Relaxed surfaces of GeCaNi3O8 (R-3m)

Miller indices refer to the conventional cell with roughly a = 5.7 Å, c = 16.1 Å. A slab's termination, or an adsorbate's site, needn't be the most stable one. Unless it was free, the lattice is the bulk crystal's, which may come from another functional.

A (01-15) slab (4 Ca, 4 Ge, 12 Ni and 32 O atoms, net moment 2 μB), relaxed in r2SCAN with the first 20 atoms held:
52
Lattice="5.6359 0 0 2.667 9.8808 0 0 0 25.901" pbc="T T F"
O 1.444 2.83 11.064
O 4.24 2.88 11.053
O 2.847 8.196 11.633
O 5.624 8.282 11.697
Ca 5.667 4.52 12.005
Ni 4.182 9.461 12.005
Ni 7 9.461 12.005
O 5.709 0.759 12.312
O 2.851 0.845 12.376
O 4.254 6.211 12.945
O 7.093 6.16 12.956
Ge 2.825 7.401 13.366
Ni 5.643 7.401 13.366
O 4.192 8.641 13.776
O 7.031 8.59 13.787
O 5.768 4.075 14.356
O 2.909 4.162 14.42
Ca 2.952 0.4 14.728
Ni 1.467 5.34 14.728
Ni 4.285 5.34 14.728
O 4.648 4.976 7.378
Ni 2.992 5.935 7.832
O 7.044 6.99 8.016
Ge 5.544 6.182 8.337
O 4.234 7.314 8.542
O 2.857 2.479 8.903
O 5.7 2.517 8.967
Ni 4.305 3.723 9.149
Ni 1.498 3.688 9.257
Ca 2.637 8.583 9.328
O 2.877 4.857 9.4
O 5.78 4.987 9.7
O 1.433 0.472 10.2
O 4.294 0.476 10.199
Ge 2.875 1.664 10.627
Ni 5.681 1.67 10.636
O 5.659 6.529 15.04
O 2.807 6.624 15.079
O 1.553 2.113 15.608
O 4.303 2.125 15.601
Ni 2.919 3.281 16.103
Ge 5.743 3.262 16.115
O 4.306 4.494 16.545
O 1.527 4.476 16.575
O 2.778 9.783 16.999
O 5.593 9.877 17.061
Ca 2.883 6.449 17.242
Ni 1.535 1.127 17.385
Ni 4.317 1.127 17.385
O 5.741 2.318 17.736
O 2.928 2.359 17.732
O 2.787 8.604 17.748

A (01-15) slab (4 Ca, 4 Ge, 12 Ni and 32 O atoms, net moment 0.4 μB), relaxed in r2SCAN with the first 22 atoms held:
52
Lattice="5.6359 0 0 2.667 9.8808 0 0 0 25.3423" pbc="T T F"
Ge 2.873 1.64 10.654
Ni 5.691 1.64 10.654
O 1.444 2.83 11.075
O 4.24 2.88 11.064
O 2.847 8.196 11.644
O 5.624 8.282 11.708
Ca 5.667 4.52 12.015
Ni 4.182 9.461 12.015
Ni 7 9.461 12.015
O 5.709 0.759 12.322
O 2.851 0.845 12.386
O 4.254 6.211 12.956
O 7.093 6.16 12.966
Ge 2.825 7.401 13.377
Ni 5.643 7.401 13.377
O 4.192 8.641 13.787
O 7.031 8.59 13.798
O 5.768 4.075 14.367
O 2.909 4.162 14.431
Ca 2.952 0.4 14.738
Ni 1.467 5.34 14.738
Ni 4.285 5.34 14.738
O 4.213 4.638 7.716
O 1.325 4.698 7.675
Ni 2.783 5.815 8.025
O 4.19 7.04 8.239
Ge 5.608 5.909 8.255
O 7.032 7.045 8.317
O 2.928 2.469 8.972
O 5.647 2.56 9.006
Ni 1.425 3.711 9.318
Ca 2.799 8.53 9.319
Ni 4.212 3.73 9.352
O 2.796 4.829 9.777
O 5.524 5.014 9.846
O 4.31 0.436 10.237
O 1.451 0.47 10.181
O 5.662 6.529 15.054
O 2.811 6.634 15.111
O 1.559 2.107 15.614
O 4.298 2.121 15.606
Ge 5.745 3.237 16.109
Ni 2.919 3.26 16.117
O 1.524 4.463 16.606
O 4.309 4.489 16.565
O 5.592 9.855 17.064
Ca 2.898 6.171 17.204
Ni 1.508 1.118 17.412
Ni 4.343 1.118 17.411
O 2.776 9.823 17.35
O 2.928 2.339 17.731
O 5.739 2.355 17.746

A (01-12) slab (3 Ca, 3 Ge, 9 Ni and 24 O atoms, net moment 0.1 μB), relaxed in r2SCAN with the first 13 atoms held:
39
Lattice="5.6359 0 0 -0.0481 6.3716 0 0 0 25.9615" pbc="T T F"
O 1.525 2.545 11.733
O 4.364 2.504 11.764
Ge 0.158 1.249 11.892
Ni 2.976 1.249 11.892
Ca 2.952 4.434 11.892
O 1.539 6.365 12.02
O 4.378 6.324 12.051
O 2.994 1.165 13.777
O 0.136 1.27 13.798
Ni 1.57 6.339 14.003
Ni 4.388 6.339 14.003
O 3.053 5.037 14.208
O 0.194 5.142 14.229
O 1.583 5.003 7.336
O 4.427 5.026 7.328
O 4.375 2.581 7.646
Ni 0.175 3.795 7.582
O 1.598 2.56 7.748
Ca 0.215 0.456 7.824
Ge 3.011 3.957 7.77
O 0.161 3.695 9.583
O 3.035 3.894 9.591
Ni 4.39 2.523 9.748
Ni 1.559 2.534 9.759
O 0.105 1.182 9.987
O 2.962 1.344 9.996
O 4.426 6.328 15.903
O 1.586 6.31 15.974
Ge 3.004 5.03 16.123
Ni 0.192 5.053 16.105
O 1.565 3.798 16.202
O 4.457 3.797 16.204
Ca 0.227 1.842 16.324
O 0.19 5.047 17.955
O 3.027 5.073 17.966
Ni 1.615 3.843 18.254
Ni 4.423 3.826 18.253
O 0.202 2.678 18.471
O 3.03 2.787 18.671

A (0001) slab (4 Ca, 4 Ge, 12 Ni and 32 O atoms, net moment 0.4 μB), relaxed in r2SCAN with the first 18 atoms held:
52
Lattice="5.6359 0 0 -0.2058 9.8776 0 0 0 25.9152" pbc="T T F"
O 0.026 0.015 11.14
O 2.741 4.954 11.14
O 2.803 0.052 11.241
O 1.396 2.431 11.241
O 5.518 4.991 11.241
O 4.111 7.37 11.241
O 4.192 2.479 11.26
O 1.271 7.418 11.26
Ca -0.017 3.323 12.958
Ca 2.698 8.262 12.958
O 0.084 1.655 14.674
O 1.41 4.167 14.655
O 4.206 4.215 14.674
O 2.799 6.594 14.674
O 4.125 9.105 14.655
O 1.285 9.153 14.674
O 2.861 1.692 14.775
O -0.06 6.631 14.775
Ca 0.062 0.04 7.835
O 1.552 0.906 9.082
O 4.257 0.927 9.19
O -0.136 8.207 9.19
O 2.849 3.289 9.266
O -0.037 3.352 9.318
O 4.118 5.775 9.288
O 1.31 5.871 9.262
O 2.684 8.242 9.321
Ni 0.02 1.679 10.223
Ge 2.818 1.682 10.241
Ni 4.169 4.134 10.238
Ni 1.369 4.154 10.198
Ni 2.703 6.599 10.237
Ni 1.248 9.087 10.221
Ni 4.058 9.074 10.245
Ge -0.102 6.599 10.26
Ge 0.069 0.025 15.674
Ni 2.866 0.028 15.693
Ni 1.433 2.497 15.695
Ni 4.259 2.51 15.671
Ni -0.022 4.985 15.678
Ge 2.782 4.986 15.655
Ni 1.311 7.431 15.718
Ni 4.148 7.451 15.678
O -0.004 3.342 16.594
O 4.199 5.81 16.627
O 2.718 8.233 16.598
O -0.168 8.296 16.649
O 4.266 0.78 16.725
O 2.817 3.378 16.725
O 1.37 5.713 16.654
O 1.334 0.801 16.833
Ca 2.824 1.667 18.08

A (01-18) slab (6 Ca, 6 Ge, 18 Ni and 48 O atoms, net moment 1.1 μB), relaxed in r2SCAN with the first 28 atoms held:
78
Lattice="5.6359 0 0 -0.2538 14.2635 0 0 0 26.9778" pbc="T T F"
O -0.18 13.65 11.506
O 2.597 13.722 11.586
Ca 0.031 3.138 11.923
Ge -0.096 10.269 11.923
Ni 2.722 10.269 11.923
O 2.847 6.816 12.26
O -0.012 6.889 12.339
O 1.271 11.409 12.562
O 4.111 11.357 12.563
Ni 1.364 7.987 12.866
Ni 4.182 7.987 12.866
O 1.458 4.566 13.17
O 4.254 4.618 13.169
O 2.741 9.086 13.392
O -0.118 9.158 13.472
Ni 0.007 5.705 13.809
Ge 2.825 5.705 13.809
Ca 2.698 12.837 13.809
O 0.132 2.252 14.146
O 2.909 2.325 14.226
O 1.396 6.793 14.449
O 4.192 6.844 14.449
Ni 1.467 3.423 14.752
Ni 4.285 3.423 14.752
O 4.378 0.002 15.056
O 1.539 0.053 15.055
O 0.026 4.521 15.279
O 2.803 4.594 15.358
O 4.222 4.044 7.713
O 1.339 4.108 7.687
Ni 2.794 5.137 8.247
O 2.932 1.668 8.528
Ge -0.018 5.191 8.482
O 0.023 1.747 8.566
O 4.199 6.299 8.694
O 1.407 6.287 8.773
Ni 1.431 2.826 9.1
Ni 4.23 2.833 9.136
O 1.199 13.668 9.478
O 4.044 13.702 9.461
O 2.813 3.828 9.774
O 5.534 3.997 9.865
Ni 0.053 0.537 10.017
Ge 2.873 0.537 10.002
Ca 2.808 7.576 10.032
O -0.087 11.383 10.423
O 2.668 11.47 10.448
O 1.429 1.647 10.635
O 4.308 1.666 10.644
Ni 1.245 12.542 10.992
Ni 4.08 12.539 10.965
O 4.227 9.039 11.305
O 1.351 9.168 11.285
Ge 0.101 1.117 15.68
Ca -0.048 8.146 15.734
Ni 2.909 1.124 15.751
O 2.696 11.864 16.116
O -0.116 11.913 16.179
O 4.285 2.227 16.409
O 1.41 2.272 16.466
Ni 1.294 13.026 16.668
Ni 4.098 13.03 16.661
O 1.282 9.626 16.88
O 4.156 9.62 16.874
O 2.694 14.117 17.25
Ca 2.809 3.852 17.32
O -0.126 14.202 17.291
Ni -0.106 10.634 17.609
Ge 2.715 10.614 17.602
O -0.099 7.194 17.885
O 2.72 7.074 18.189
O 1.304 11.695 18.346
O 4.113 11.69 18.344
Ni 1.322 8.248 18.446
Ni 4.115 8.249 18.44
O -0.102 9.384 18.993
O 2.718 9.388 19.019
Ca -0.114 13.073 19.172
